Relaxed point defects in AgCd2InS4 (Cm)

Each is one defect in a periodic cell, named by the atoms that it adds and removes. Nearby atoms may have rearranged, and its site needn't be the most stable one. Unless it was free, the lattice is the bulk crystal's, which may come from another functional.

One S vacancy (Ag6Cd12In6S23, charge +2), relaxed in r2SCAN+rVV10:
47
Lattice="4.2567 -6.1656 6.3924 4.2567 6.1656 6.3924 -10.7961 -6.1656 6.3266" pbc="T T T"
Cd 1.17 -0.006 3.268
In -1.845 -2.099 3.355
S -7.034 -4.117 4.34
S 0.448 -2.103 4.408
S 0.45 2.091 4.408
S -3.571 -2.069 5.026
Ag -3.128 -4.14 6.368
Ag -3.259 0.008 6.368
Ag 4.302 -2.575 6.78
Ag 4.307 2.563 6.76
Cd -7.297 -4.101 6.863
Cd 0.357 -6.175 6.978
Cd 0.194 -2.047 6.969
Cd 0.196 2.022 6.967
S -8.522 -6.173 7.449
S -1.075 -0.011 7.544
S -0.97 -4.157 7.573
S -5.053 -4.052 8.123
S 2.598 -6.168 8.305
S 2.416 -2.039 8.275
S 2.422 2.027 8.268
In -4.421 -6.171 9.082
In -5.017 -2.031 9.686
In 2.409 -4.078 9.757
In 2.484 -0.003 9.771
Cd -1.349 -8.294 10
Cd -1.348 -4.054 10.008
Cd 6.05 -2.044 10.004
Cd -1.427 -0.008 9.982
Cd 6.045 2.032 10.007
S -2.672 -6.175 10.735
S -2.779 -2.063 10.731
S 4.746 -0.008 10.807
S -6.863 -10.22 11.241
S -6.862 -2.094 11.247
S 0.685 -4.076 11.431
S 0.661 0.009 11.359
Ag 1.112 -1.99 12.777
Cd -3.017 -6.173 13.305
Cd -3.046 -2.081 13.254
S -4.264 -8.212 13.901
S -4.267 -4.135 13.905
S 3.289 -2.031 13.957
S -0.807 -2.125 14.522
S -0.798 -6.172 14.593
In -0.757 -4.151 16.081
Ag -2.227 -6.15 18.983

One S vacancy (Ag6Cd12In6S23, charge -2), loosely relaxed in r2SCAN+rVV10:
47
Lattice="4.2567 -6.1656 6.3924 4.2567 6.1656 6.3924 -10.7961 -6.1656 6.3266" pbc="T T T"
In -1.718 -2.094 3.232
Cd 2.255 -0.003 4.278
S -7.061 -4.134 4.433
S 0.532 -2.041 4.368
S 0.536 2.026 4.371
S -3.505 -2.1 4.915
Ag -3.214 -0.011 6.281
Ag -3.261 -4.146 6.392
Cd 0.281 -2.051 6.92
Cd 0.276 2.047 6.921
Cd 0.228 -6.169 6.978
Cd -7.397 -4.106 7.028
S -1.031 -4.087 7.579
S -1.04 -0.004 7.562
S -8.556 -6.163 7.904
S 2.606 -2.019 8.062
S 2.591 2.021 8.077
S 2.5 -6.168 8.184
S -5.084 -4.083 8.196
In 2.539 -4.069 9.626
In 2.525 -0.003 9.565
In -5.036 -2.092 9.658
Cd -1.423 -8.227 10.046
In -5.254 -6.176 9.982
Cd -1.423 -4.113 10.049
Cd 6.116 -2.07 9.98
Cd -1.436 -0.005 10.019
Cd 6.12 2.057 9.988
S -2.699 -6.171 10.794
S -2.806 -2.042 10.829
S 4.757 -0.007 10.787
S 0.75 -4.085 11.312
S 0.761 -0.003 11.255
S -6.8 -10.145 11.356
S -6.805 -2.198 11.353
Ag -6.659 -7.565 12.216
Ag -6.652 -4.762 12.22
Ag -6.37 -0.009 12.721
Ag 0.998 -2.03 12.771
Cd -3.02 -6.163 13.321
Cd -3.143 -2.056 13.426
S -4.498 -8.163 13.795
S -4.497 -4.166 13.802
S 3.222 -2.082 13.969
S -0.789 -6.172 14.625
S -0.823 -2.098 14.584
In -0.778 -4.087 16.049

One S vacancy (Ag6Cd12In6S23, charge +1, atomic moments summing to 0.7 μB), relaxed in r2SCAN+rVV10:
47
Lattice="4.2567 -6.1656 6.3924 4.2567 6.1656 6.3924 -10.7961 -6.1656 6.3266" pbc="T T T"
In -1.825 -2.096 3.342
Cd 1.22 -0.012 3.262
S -7.053 -4.108 4.362
S 0.463 -2.102 4.411
S 0.466 2.084 4.407
S -3.495 -2.118 5.059
Ag -3.135 -4.171 6.474
Ag 4.241 -2.562 6.725
Ag 4.243 2.555 6.711
Cd -7.305 -4.06 6.9
Cd 0.335 -6.176 6.996
Cd 0.157 -2.027 6.967
Cd 0.161 2.009 6.963
S -8.52 -6.174 7.428
S -1.122 -0.008 7.56
S -0.94 -4.142 7.658
S -5.123 -3.966 8.14
S 2.593 -6.17 8.301
S 2.393 -2.035 8.267
S 2.397 2.024 8.263
In -3.845 -6.168 8.505
In 2.432 -4.079 9.738
In -5.032 -2.043 9.666
In 2.478 -0.005 9.756
Cd 6.051 -2.028 9.985
Cd -1.473 -0.004 10.012
Cd 6.049 2.012 9.99
Cd -1.346 -8.255 10.126
Cd -1.344 -4.084 10.131
S -2.679 -6.17 10.762
S -2.797 -2.067 10.752
S 4.721 -0.009 10.829
S -6.886 -10.262 11.239
S -6.888 -2.06 11.242
S 0.662 0.009 11.337
S 0.764 -4.043 11.457
Ag -6.461 0.009 12.597
Ag 0.914 -6.164 12.753
Ag 1.114 -1.973 12.857
Cd -3.019 -6.17 13.284
Cd -3.05 -2.124 13.29
S -4.346 -8.181 13.879
S -4.351 -4.163 13.884
S 3.312 -2.043 14.045
S -0.868 -2.203 14.533
S -0.827 -6.169 14.619
In -0.773 -4.126 16.058

One S vacancy (Ag6Cd12In6S23, charge -1, atomic moments summing to 0.6 μB), loosely relaxed in r2SCAN+rVV10:
47
Lattice="4.2567 -6.1656 6.3924 4.2567 6.1656 6.3924 -10.7961 -6.1656 6.3266" pbc="T T T"
In -1.692 -2.077 3.246
Cd 2.26 -0.004 4.132
S -7.046 -4.13 4.43
S 0.559 -2.036 4.384
S 0.56 2.025 4.385
S -3.495 -2.099 4.906
Ag -3.197 -0.006 6.286
Ag -3.293 -4.143 6.413
Cd 0.275 -2.065 6.943
Cd 0.272 2.061 6.942
Cd 0.214 -6.168 6.973
Cd -7.396 -4.098 7.012
S -1.047 -4.094 7.575
S -1.021 -0.003 7.559
S -8.565 -6.165 7.844
S 2.607 -2.028 8.088
S 2.6 2.029 8.094
S 2.5 -6.169 8.182
S -5.108 -4.143 8.257
In 2.566 -4.09 9.637
In 2.525 -0.001 9.595
In -5.024 -2.095 9.677
Cd -1.426 -8.216 10.039
In -5.27 -6.173 10.008
Cd -1.426 -4.121 10.042
Cd 6.117 -2.055 9.971
Cd -1.423 -0.004 10.014
Cd 6.12 2.046 9.976
S -2.769 -6.17 10.782
S -2.791 -2.044 10.824
S 4.76 -0.005 10.789
S 0.762 -4.08 11.298
S -6.814 -2.206 11.349
S 0.758 -0.003 11.272
S -6.809 -10.141 11.352
Ag -6.634 -7.587 12.193
Ag -6.631 -4.752 12.195
Ag -6.392 -0.012 12.692
Ag 0.962 -2.032 12.797
Cd -3.017 -6.164 13.334
Cd -3.141 -2.067 13.408
S -4.492 -8.163 13.789
S -4.493 -4.167 13.793
S 3.207 -2.076 13.965
S -0.78 -6.173 14.623
S -0.848 -2.036 14.649
In -0.766 -4.086 16.068

One Ag vacancy (Ag5Cd12In6S24, charge -1), relaxed in r2SCAN+rVV10:
47
Lattice="4.2567 -6.1656 6.3924 4.2567 6.1656 6.3924 -10.7961 -6.1656 6.3266" pbc="T T T"
In -1.742 -2.012 3.268
Cd 1.858 -0.005 3.533
S -7.053 -4.099 4.367
S 0.504 -2.056 4.392
S 0.499 2.047 4.393
S -3.54 -2.06 4.911
Ag -3.213 0.009 6.325
Ag -3.217 -4.109 6.356
Cd 0.35 -6.163 6.971
Cd -7.351 -4.177 6.953
Cd 0.269 -2.06 6.952
Cd 0.267 2.06 6.955
S -8.754 -6.165 7.398
S -1.007 -4.129 7.541
S -1.018 -0.001 7.545
S 2.617 -6.166 8.165
S -5.056 -4.1 8.208
S 2.517 -2.056 8.225
S 2.517 2.056 8.224
In -5.051 -6.166 9.67
In 2.511 -4.154 9.661
In -5.095 -2.043 9.718
In 2.502 -0.001 9.705
Cd -1.434 -8.225 9.99
Cd -1.438 -4.102 9.989
Cd -1.472 -0.002 9.99
Cd 6.167 -2.065 10.058
Cd 6.172 2.052 10.06
S -2.788 -6.165 10.757
S -2.8 -2.067 10.762
S 4.746 -0.004 10.785
S -6.846 -6.164 11.303
S 0.714 -4.092 11.303
S 0.678 0.006 11.312
S -6.815 -10.463 11.383
S -6.82 -1.862 11.381
Ag -6.495 -8.316 12.615
Ag -6.496 -4.005 12.61
Ag 1.043 -2.041 12.75
Cd -3.021 -6.164 13.342
Cd -3.097 -1.988 13.351
S -4.312 -8.222 13.907
S -4.316 -4.11 13.907
S 3.253 -2.034 13.934
S -0.756 -6.166 14.588
S -0.799 -2.066 14.598
In -0.834 -4.123 16.11

One Cd vacancy (Ag6Cd11In6S24, charge -2), relaxed in r2SCAN+rVV10:
47
Lattice="4.2567 -6.1656 6.3924 4.2567 6.1656 6.3924 -10.7961 -6.1656 6.3266" pbc="T T T"
In -1.68 -2.058 3.324
S 0.547 -1.943 4.332
S 0.544 1.94 4.334
S -7.057 -4.11 4.388
S -3.552 -2.046 4.904
Ag -3.23 -4.099 6.342
Ag -3.185 0.009 6.344
Ag -10.499 -6.156 6.439
Cd 0.267 -2.058 6.826
Cd 0.27 2.055 6.829
Cd 0.255 -6.168 6.94
Cd -7.37 -4.23 6.983
S -1.025 -4.1 7.543
S -0.993 -0.002 7.56
S -8.527 -6.169 7.896
S 2.479 -6.166 8.211
S -5.03 -4.108 8.206
S 2.494 -2.064 8.196
S 2.496 2.064 8.195
In 2.499 0.001 9.645
In -5.173 -6.167 9.733
In 2.576 -4.108 9.716
In -5.071 -2.072 9.684
Cd -1.45 -8.218 9.991
Cd -1.456 -4.116 9.988
Cd -1.459 -0.003 9.994
Cd 6.07 -2.154 10.054
Cd 6.069 2.148 10.054
S -2.824 -6.17 10.74
S -2.803 -2.059 10.78
S 4.749 -0.004 10.758
S -7.051 -6.169 11.173
S -6.829 -10.314 11.338
S 0.701 -4.11 11.292
S -6.833 -2.01 11.342
S 0.705 0.003 11.296
Ag -6.443 -8.084 12.614
Ag -6.45 -4.238 12.601
Ag 1.03 -2.056 12.734
Cd -3.026 -6.17 13.319
Cd -3.118 -1.948 13.379
S -4.28 -8.233 13.916
S -4.286 -4.11 13.915
S 3.233 -2.07 13.936
S -0.761 -6.168 14.601
S -0.773 -2.059 14.597
In -0.81 -4.096 16.073

One Cd vacancy (Ag6Cd11In6S24, charge -1, atomic moments summing to 0.8 μB), relaxed in r2SCAN+rVV10:
47
Lattice="4.2567 -6.1656 6.3924 4.2567 6.1656 6.3924 -10.7961 -6.1656 6.3266" pbc="T T T"
In -1.655 -2.049 3.318
S 0.566 -1.924 4.344
S 0.565 1.922 4.346
S -7.05 -4.107 4.398
S -3.535 -2.045 4.899
Ag -3.244 -4.097 6.33
Ag -3.192 0.006 6.332
Cd 0.254 -2.056 6.84
Cd 0.255 2.057 6.841
Cd 0.244 -6.166 6.973
Cd -7.391 -4.229 6.979
S -1.041 -4.097 7.541
S -1.007 0 7.562
S -8.599 -6.159 7.869
S 2.497 -6.166 8.194
S -5.053 -4.111 8.206
S 2.503 -2.063 8.194
S 2.503 2.063 8.193
In 2.506 0.001 9.647
In -5.128 -6.166 9.708
In 2.601 -4.117 9.712
In -5.04 -2.074 9.679
Cd -1.434 -8.218 9.989
Cd -1.44 -4.113 9.987
Cd -1.448 -0.003 9.993
Cd 6.026 -2.15 10.073
Cd 6.031 2.148 10.076
S -2.818 -6.167 10.749
S -2.797 -2.061 10.793
S 4.754 -0.001 10.781
S -7.032 -6.174 11.181
S 0.717 -4.115 11.289
S 0.712 0.002 11.302
S -6.818 -10.275 11.362
S -6.825 -2.065 11.361
Ag -6.421 -8.081 12.594
Ag -6.423 -4.262 12.588
Ag 1.014 -2.063 12.722
Ag -6.252 -0.007 12.719
Cd -3.03 -6.163 13.315
Cd -3.141 -1.933 13.375
S -4.295 -8.225 13.937
S -4.299 -4.104 13.937
S 3.214 -2.069 13.935
S -0.775 -6.167 14.615
S -0.799 -2.057 14.597
In -0.779 -4.094 16.07

One In vacancy (Ag6Cd12In5S24, charge -3), relaxed in r2SCAN+rVV10:
47
Lattice="4.2567 -6.1656 6.3924 4.2567 6.1656 6.3924 -10.7961 -6.1656 6.3266" pbc="T T T"
In -1.779 -2.058 3.298
Cd 2.033 -0.006 3.662
S -7.054 -4.118 4.391
S 0.479 -2.042 4.37
S 0.481 2.033 4.372
S -3.56 -2.057 4.919
Ag -3.291 -4.07 6.448
Ag -3.232 -0.001 6.38
Cd 0.276 -2.059 6.929
Cd 0.271 2.051 6.93
Cd 0.201 -6.17 6.964
Cd -7.183 -4.109 7.016
S -8.565 -6.171 7.493
S -1.011 -4.089 7.593
S -1.001 -0.006 7.585
S 2.48 -6.167 8.209
S -5.021 -4.133 8.249
S 2.527 -2.059 8.213
S 2.52 2.059 8.214
In -5.041 -2.129 9.591
In 2.481 -4.108 9.692
In 2.477 0 9.681
Cd 6.114 -2.072 9.998
Cd 6.113 2.062 9.999
Cd -1.547 -8.105 10.071
Cd -1.542 -4.226 10.071
Cd -1.452 -0.001 10.058
S -2.934 -6.164 10.712
S -2.797 -2.052 10.782
S 4.732 -0.006 10.789
S -6.683 -6.164 11.163
S -6.833 -10.294 11.274
S 0.702 -4.111 11.313
S -6.832 -2.029 11.274
S 0.732 0.001 11.355
Ag -6.5 -8.125 12.573
Ag -6.513 -4.198 12.57
Ag -6.458 0.006 12.69
Ag 0.966 -2.089 12.836
Cd -3.036 -6.167 13.193
Cd -2.932 -2.07 13.407
S -4.335 -8.234 13.886
S -4.346 -4.107 13.885
S 3.245 -2.082 13.986
S -0.812 -6.169 14.599
S -0.767 -2.045 14.637
In -0.784 -4.042 15.985

One In vacancy (Ag6Cd12In5S24, charge -2, atomic moments summing to 0.8 μB), relaxed in r2SCAN+rVV10:
47
Lattice="4.2567 -6.1656 6.3924 4.2567 6.1656 6.3924 -10.7961 -6.1656 6.3266" pbc="T T T"
In -1.768 -2.052 3.29
Cd 1.931 -0.005 3.628
S -7.042 -4.109 4.399
S 0.486 -2.045 4.394
S 0.487 2.037 4.394
S -3.534 -2.068 4.925
Ag -3.254 -0.002 6.377
Ag -3.329 -4.084 6.461
Cd 0.198 -6.168 6.993
Cd -7.206 -4.099 7.006
Cd 0.249 -2.063 6.969
Cd 0.248 2.055 6.969
S -8.604 -6.165 7.467
S -1.032 -4.095 7.598
S -1.02 -0.005 7.593
S 2.51 -6.168 8.189
S 2.535 -2.054 8.209
S 2.533 2.05 8.204
S -5.057 -4.147 8.262
In -5.003 -2.144 9.588
In 2.49 -4.117 9.686
In 2.487 0 9.695
Cd 6.09 -2.069 10.009
Cd 6.092 2.062 10.012
Cd -1.516 -8.097 10.078
Cd -1.518 -4.234 10.08
Cd -1.442 -0.001 10.066
S -2.924 -6.167 10.722
S -2.788 -2.059 10.791
S 4.748 -0.004 10.809
S -6.677 -6.168 11.043
S -6.818 -10.219 11.298
S 0.722 -4.103 11.319
S -6.823 -2.117 11.3
S 0.74 -0.002 11.36
Ag -6.464 -8.05 12.535
Ag -6.457 -4.286 12.536
Ag -6.458 -0.002 12.565
Ag 0.931 -2.083 12.849
Cd -2.99 -6.164 13.192
Cd -2.948 -2.065 13.397
S -4.343 -8.204 13.897
S -4.343 -4.122 13.899
S 3.227 -2.076 13.989
S -0.812 -6.169 14.637
S -0.798 -2.024 14.652
In -0.743 -4.026 15.978

One interstitial S atom (Ag6Cd12In6S25, charge -2), loosely relaxed in r2SCAN+rVV10:
49
Lattice="4.2567 -6.1656 6.3924 4.2567 6.1656 6.3924 -10.7961 -6.1656 6.3266" pbc="T T T"
Ag 0.102 0.009 0.183
In -1.734 -1.774 3.598
Cd 1.829 0.031 3.773
S -7.121 -4.129 4.319
S 0.764 -2.204 4.304
S 0.764 2.263 4.307
S -3.91 -2.118 4.805
S -1.315 0.029 5.346
Ag -3.321 -3.896 6.383
Ag 4.207 -2.129 6.462
Ag 4.205 2.187 6.472
Cd 0.177 -6.142 6.837
Cd 0.536 -2.069 6.85
Cd -7.295 -4.06 6.888
Cd 0.526 2.118 6.85
S -1.023 -3.984 7.317
S -8.463 -6.136 7.616
S 2.374 -6.139 8.155
S 0.014 0.023 8.188
S -5.101 -4.073 8.251
S 2.616 -2.27 8.433
S 2.609 2.331 8.433
In 2.182 0.028 9.588
Cd -1.585 -8.295 9.692
In -5.15 -6.137 9.711
Cd -1.573 -4.001 9.706
In -5.115 -1.995 9.669
Cd 6.128 -1.823 9.905
Cd 6.131 1.884 9.91
In 2.524 -4.335 9.992
Cd -1.358 0.021 10.275
S -2.801 -6.144 10.515
S -2.861 -1.996 10.713
S 4.586 0.028 10.67
S 0.357 -3.973 11.21
S -6.859 -10.35 11.329
S -6.853 -1.939 11.314
S -6.813 -6.136 11.457
S 0.749 0.047 11.639
Ag 0.645 -6.136 12.629
Ag 0.908 -2.168 12.775
Cd -2.923 -6.138 13.05
Cd -3.045 -2.05 13.284
S 3.224 -2.131 13.698
S -4.237 -8.122 13.777
S -4.238 -4.157 13.781
S -0.821 -6.137 14.576
S -0.854 -2.043 14.654
In -0.867 -4.121 16.072

One interstitial S atom (Ag6Cd12In6S25, charge -1, atomic moments summing to 0.7 μB), relaxed in r2SCAN+rVV10:
49
Lattice="4.2567 -6.1656 6.3924 4.2567 6.1656 6.3924 -10.7961 -6.1656 6.3266" pbc="T T T"
Ag 0.084 0.033 0.132
In -1.731 -1.813 3.567
Cd 1.913 0.029 3.72
S -7.123 -4.131 4.297
S 0.715 -2.117 4.369
S 0.732 2.182 4.368
S -3.861 -2.198 4.869
S -1.524 0.032 5.376
Ag -3.232 -4.017 6.411
Ag 4.225 -2.156 6.399
Ag 4.221 2.22 6.404
Cd 0.218 -6.138 6.857
Cd -7.275 -4.079 6.873
Cd 0.595 -2.141 6.907
Cd 0.594 2.192 6.904
S -0.984 -4.009 7.412
S -8.486 -6.139 7.573
S 0.054 0.027 8.09
S 2.417 -6.139 8.184
S -5.08 -4.088 8.228
S 2.679 -2.256 8.434
S 2.676 2.315 8.438
In -5.119 -2.015 9.644
In 2.2 0.028 9.574
In -5.136 -6.135 9.704
Cd -1.595 -8.257 9.782
Cd -1.579 -4.035 9.792
Cd 6.07 -1.872 9.927
Cd 6.054 1.941 9.924
In 2.55 -4.297 9.953
Cd -1.38 0.027 10.153
S -2.811 -6.143 10.602
S -2.854 -1.991 10.687
S 4.581 0.028 10.695
S -6.89 -10.347 11.277
S 0.419 -3.907 11.263
S -6.873 -1.924 11.275
S -6.791 -6.133 11.458
S 0.703 0.024 11.559
Ag 0.431 -6.132 12.41
Ag 1.006 -2.09 12.826
Cd -3.036 -6.143 13.15
Cd -3.028 -2.037 13.262
S -4.274 -8.18 13.807
S -4.275 -4.105 13.806
S 3.273 -2.104 13.798
S -0.841 -6.14 14.553
S -0.836 -2.023 14.63
In -0.875 -4.102 16.041

One interstitial Cd atom (Ag6Cd13In6S24, charge +2), relaxed in r2SCAN+rVV10:
49
Lattice="4.2567 -6.1656 6.3924 4.2567 6.1656 6.3924 -10.7961 -6.1656 6.3266" pbc="T T T"
In -1.763 -2.068 3.272
Cd 1.867 -0.099 3.681
S 0.419 2.051 4.175
S -7.004 -4.115 4.305
S 0.483 -2.084 4.377
S -3.558 -2.045 4.882
Ag -3.121 -4.098 6.249
Ag -3.263 -0.061 6.368
Cd -7.012 -4.117 6.837
Cd 0.234 -6.167 6.938
Cd 0.24 -2.07 6.934
Cd 0.27 2.048 6.904
S -1.013 0.004 7.442
S -8.521 -6.086 7.513
S -1.001 -4.116 7.575
Cd 4.765 -4.096 7.821
S 2.492 -6.109 8.236
S -4.882 -4.107 8.177
S 2.499 -2.122 8.233
S 2.495 2.051 8.189
In -5.002 -6.156 9.643
In -5.005 -2.059 9.645
In 2.498 0.003 9.665
In 2.221 -4.117 9.829
Cd -1.39 -8.244 9.892
Cd -1.389 0.009 9.894
Cd -1.527 -4.113 9.993
Cd 6.131 -1.964 10.085
Cd 6.105 2.052 10.065
S -2.773 -6.231 10.735
S -2.776 -1.999 10.74
S 4.743 0.021 10.773
S -6.785 -10.248 11.349
S -6.805 -6.012 11.261
S -6.799 -2.186 11.277
S 0.702 0.005 11.275
S 0.516 -4.105 11.48
Ag -6.486 -8.005 12.613
Ag -6.532 -0.154 12.588
Ag 0.99 -1.978 12.756
Ag -6.387 -4.106 12.858
Cd -2.99 -6.154 13.252
Cd -3 -2.064 13.26
S 3.239 -2.077 13.832
S -4.244 -8.299 13.917
S -4.202 -4.114 13.971
S -0.807 -6.171 14.599
S -0.808 -2.044 14.595
In -0.748 -4.106 16.046

One interstitial Cd atom (Ag6Cd13In6S24, charge +1, atomic moments summing to 0.6 μB), relaxed in r2SCAN+rVV10:
49
Lattice="4.2567 -6.1656 6.3924 4.2567 6.1656 6.3924 -10.7961 -6.1656 6.3266" pbc="T T T"
In -1.81 -2.096 3.322
Cd 1.814 -0.054 3.655
S -7.032 -4.114 4.324
S 0.467 -2.068 4.4
S 0.463 2.054 4.379
S -3.593 -2.064 4.955
Ag -3.067 -4.101 6.305
Ag -3.207 -0.001 6.311
Cd -7.067 -4.11 6.862
Cd 0.269 -6.204 6.961
Cd 0.272 -2.026 6.959
Cd 0.279 2.049 6.975
S -8.519 -6.122 7.494
S -1.035 0.008 7.512
S -0.939 -4.114 7.556
Cd 4.708 -4.102 7.755
S 2.512 -6.231 8.238
S -4.905 -4.11 8.161
S 2.516 -1.997 8.235
S 2.511 2.053 8.236
In -4.999 -6.161 9.62
In -5.002 -2.058 9.618
In 2.379 -4.115 9.709
In 2.449 0.035 9.711
Cd -1.411 -8.233 9.951
Cd -1.472 -4.112 9.967
Cd -1.411 0.003 9.952
Cd 6.075 -2.004 10.052
Cd 6.06 2.053 10.058
S -2.776 -6.191 10.737
S -2.779 -2.036 10.739
S 4.725 0.007 10.793
S -6.819 -6.017 11.21
S -6.816 -2.189 11.217
S -6.799 -10.264 11.28
S 0.667 0.024 11.347
S 0.628 -4.103 11.353
Ag -6.521 -8 12.574
Ag -6.539 -0.19 12.566
Ag 1.048 -2.034 12.704
Ag -6.44 -4.104 12.812
Cd -2.988 -6.137 13.272
Cd -2.995 -2.08 13.276
S -4.256 -8.26 13.889
S 3.222 -2.074 13.903
S -4.25 -4.112 13.954
S -0.77 -6.173 14.563
S -0.772 -2.046 14.563
In -0.757 -4.111 16.008

One interstitial In atom (Ag6Cd12In7S24, charge +3), loosely relaxed in r2SCAN+rVV10:
49
Lattice="4.2567 -6.1656 6.3924 4.2567 6.1656 6.3924 -10.7961 -6.1656 6.3266" pbc="T T T"
In -1.745 -2.052 3.274
Cd 1.848 -0.012 3.524
S 0.508 -2.073 4.313
S -7.062 -4.097 4.376
S 0.445 1.969 4.385
S -3.522 -1.973 5.001
Ag -3.352 -4.171 6.301
Ag 4.164 -6.101 6.384
Ag 4.208 1.966 6.393
Cd 0.551 -2.074 6.826
Cd 0.204 -6.184 6.905
Cd -7.354 -4.146 6.922
Cd 0.243 2.093 6.882
S -8.632 -6.212 7.383
S -1.036 -3.977 7.575
S -0.983 -0.12 7.608
In -2.762 -1.99 7.792
S 2.389 -6.146 8.237
S -5.104 -4.105 8.221
S 2.625 -2.043 8.227
S 2.408 2.048 8.234
In -5.056 -6.217 9.676
In 2.481 -4.097 9.678
In 2.484 0.007 9.684
In -5.421 -2.102 9.779
Cd 6.112 2.027 9.928
Cd -1.449 -8.236 10.058
Cd -1.42 -4.241 10.085
Cd 5.928 -2.065 10.053
Cd -1.398 0.104 10.13
S -2.892 -2.067 10.354
S -2.808 -6.21 10.756
S 4.702 0.057 10.794
S -6.848 -10.279 11.24
S -6.874 -6.189 11.254
S 0.696 -3.924 11.317
S 0.726 -0.043 11.368
S -7.074 -2.072 11.47
Ag -6.397 -8.231 12.632
Ag 1.062 -5.885 12.687
Ag 1.109 -1.991 12.875
Cd -3.064 -6.209 13.298
Cd -3.056 -2.086 13.524
S -4.341 -4.146 13.79
S -4.289 -8.248 13.973
S 3.271 -2.064 14.031
S -0.794 -6.273 14.583
S -0.764 -2.089 14.578
In -0.779 -4.142 16.047

One interstitial In atom (Ag6Cd12In7S24, charge +1), relaxed in r2SCAN+rVV10:
49
Lattice="4.2567 -6.1656 6.3924 4.2567 6.1656 6.3924 -10.7961 -6.1656 6.3266" pbc="T T T"
In -1.81 -2.099 3.369
Cd 1.783 -0.021 3.601
S -7.024 -4.113 4.341
S 0.481 -2.054 4.399
S 0.481 2.053 4.5
S -3.602 -2.053 4.981
Ag -3.125 -4.102 6.32
Ag -3.181 0.03 6.306
Cd -7.1 -4.109 6.877
Cd 0.265 -6.21 6.961
Cd 0.263 -2.018 6.959
Cd 0.296 2.05 7.057
S -8.506 -6.186 7.44
S -0.952 -4.114 7.503
S -1.036 0.01 7.544
In 4.705 -4.107 7.69
S -4.936 -4.111 8.167
S 2.483 -6.26 8.262
S 2.477 -1.96 8.267
S 2.544 2.056 8.274
In -4.997 -6.163 9.623
In -5.001 -2.057 9.622
In 2.463 -4.113 9.741
In 2.449 0.047 9.764
Cd -1.45 -4.112 9.916
Cd -1.422 -8.214 9.977
Cd 6.044 -2.04 10
Cd -1.422 -0.011 9.977
Cd 6.037 2.054 10.022
S -2.77 -6.161 10.73
S -2.774 -2.063 10.729
S 4.739 -0.005 10.792
S -6.815 -10.262 11.245
S -6.849 -5.999 11.169
S -6.846 -2.22 11.177
S 0.643 -4.104 11.31
S 0.656 0.009 11.375
Ag -6.595 -0.243 12.539
Ag -6.59 -7.95 12.566
Ag 1.079 -2.07 12.7
Ag -6.435 -4.114 12.798
Cd -2.933 -6.111 13.271
Cd -2.936 -2.105 13.271
S -4.245 -8.196 13.838
S -4.242 -4.11 13.929
S 3.225 -2.073 13.936
S -0.732 -6.162 14.576
S -0.732 -2.053 14.572
In -0.738 -4.107 16.016

One interstitial In atom (Ag6Cd12In7S24, charge +2, atomic moments summing to 0.7 μB), loosely relaxed in r2SCAN+rVV10:
49
Lattice="4.2567 -6.1656 6.3924 4.2567 6.1656 6.3924 -10.7961 -6.1656 6.3266" pbc="T T T"
In -1.756 -2.05 3.266
Cd 1.836 -0.023 3.557
S -7.084 -4.091 4.379
S 0.482 -2.067 4.351
S 0.455 1.995 4.382
S -3.557 -2.009 4.931
Ag -3.33 -4.246 6.227
Ag 4.242 -6.123 6.38
Cd 0.253 -6.198 6.913
Cd -7.318 -4.144 6.938
Cd 0.484 -2.068 6.875
Cd 0.276 2.09 6.9
S -8.59 -6.205 7.439
S -1.015 -4.054 7.55
S -0.989 -0.058 7.57
In -2.803 -2.026 7.757
S 2.446 -6.147 8.231
S -5.078 -4.114 8.25
S 2.599 -2.049 8.228
S 2.457 2.046 8.232
In -5.092 -6.211 9.692
In 2.482 -4.101 9.684
In 2.484 0.001 9.685
In -5.301 -2.077 9.804
Cd -1.487 -8.23 10.014
Cd -1.465 -4.21 10.048
Cd 5.969 -2.065 10.016
Cd 6.092 2.049 9.957
Cd -1.46 0.082 10.072
S -2.873 -2.066 10.649
S -2.828 -6.201 10.763
S 4.712 0.036 10.782
S -6.884 -10.269 11.292
S -6.892 -6.18 11.293
S 0.669 -3.937 11.288
S 0.682 -0.107 11.309
S -7.036 -2.065 11.429
Ag 1.015 -5.92 12.631
Ag -6.407 -8.221 12.655
Ag -6.528 -4.164 12.713
Ag 1.067 -2.023 12.884
Cd -3.045 -6.183 13.321
Cd -3.024 -2.076 13.313
S -4.314 -4.122 13.841
S -4.279 -8.239 13.936
S 3.265 -2.065 13.988
S -0.803 -6.201 14.636
S -0.803 -2.07 14.597
In -0.83 -4.1 16.08

S in place of one Ag atom (Ag5Cd12In6S25, charge +1), loosely relaxed in r2SCAN+rVV10:
48
Lattice="4.2567 -6.1656 6.3924 4.2567 6.1656 6.3924 -10.7961 -6.1656 6.3266" pbc="T T T"
In -1.788 -2.062 3.369
Cd 1.464 -0.003 3.427
S -7.037 -4.102 4.286
S 0.479 -2.1 4.466
S 0.48 2.093 4.474
S -3.594 -2.108 4.984
Ag -3.146 -4.155 6.414
Ag 4.269 1.602 6.44
Ag 4.272 -1.623 6.482
Cd -7.361 -4.04 6.805
Cd 0.433 -6.165 7.065
Cd 0.268 -2.03 7.05
Cd 0.273 2.022 7.056
S -8.9 -6.151 7.2
S -1.098 -0.002 7.51
S -0.954 -4.146 7.568
S -5.139 -4.13 8.085
S 2.638 -6.157 8.35
S 2.517 -2.026 8.302
S 2.531 2.036 8.286
In -5.066 -6.154 9.584
In -5.027 -2.097 9.601
In 2.47 -4.097 9.779
In 2.59 0.014 9.794
Cd -1.417 -8.173 9.989
Cd -1.417 -4.167 9.994
Cd -1.359 -0.002 9.969
Cd 6.206 -2.082 10.203
Cd 6.201 2.07 10.196
S -2.783 -2.063 10.682
S -2.881 -6.167 10.772
S 4.876 -0.003 10.874
S -7.058 -6.199 10.97
S 0.726 0.001 11.34
S -6.629 -10.001 11.439
S 0.658 -4.061 11.389
S -6.639 -2.335 11.454
S -6.088 0.019 12.035
Ag 0.947 -6.169 12.714
Ag 1.122 -2.01 12.805
Cd -3.11 -2.109 13.2
Cd -3.139 -6.152 13.34
S -4.353 -8.23 14.038
S -4.369 -4.083 14.029
S 3.311 -2.022 13.958
S -0.878 -2.017 14.469
S -0.89 -6.163 14.602
In -0.755 -4.054 15.972
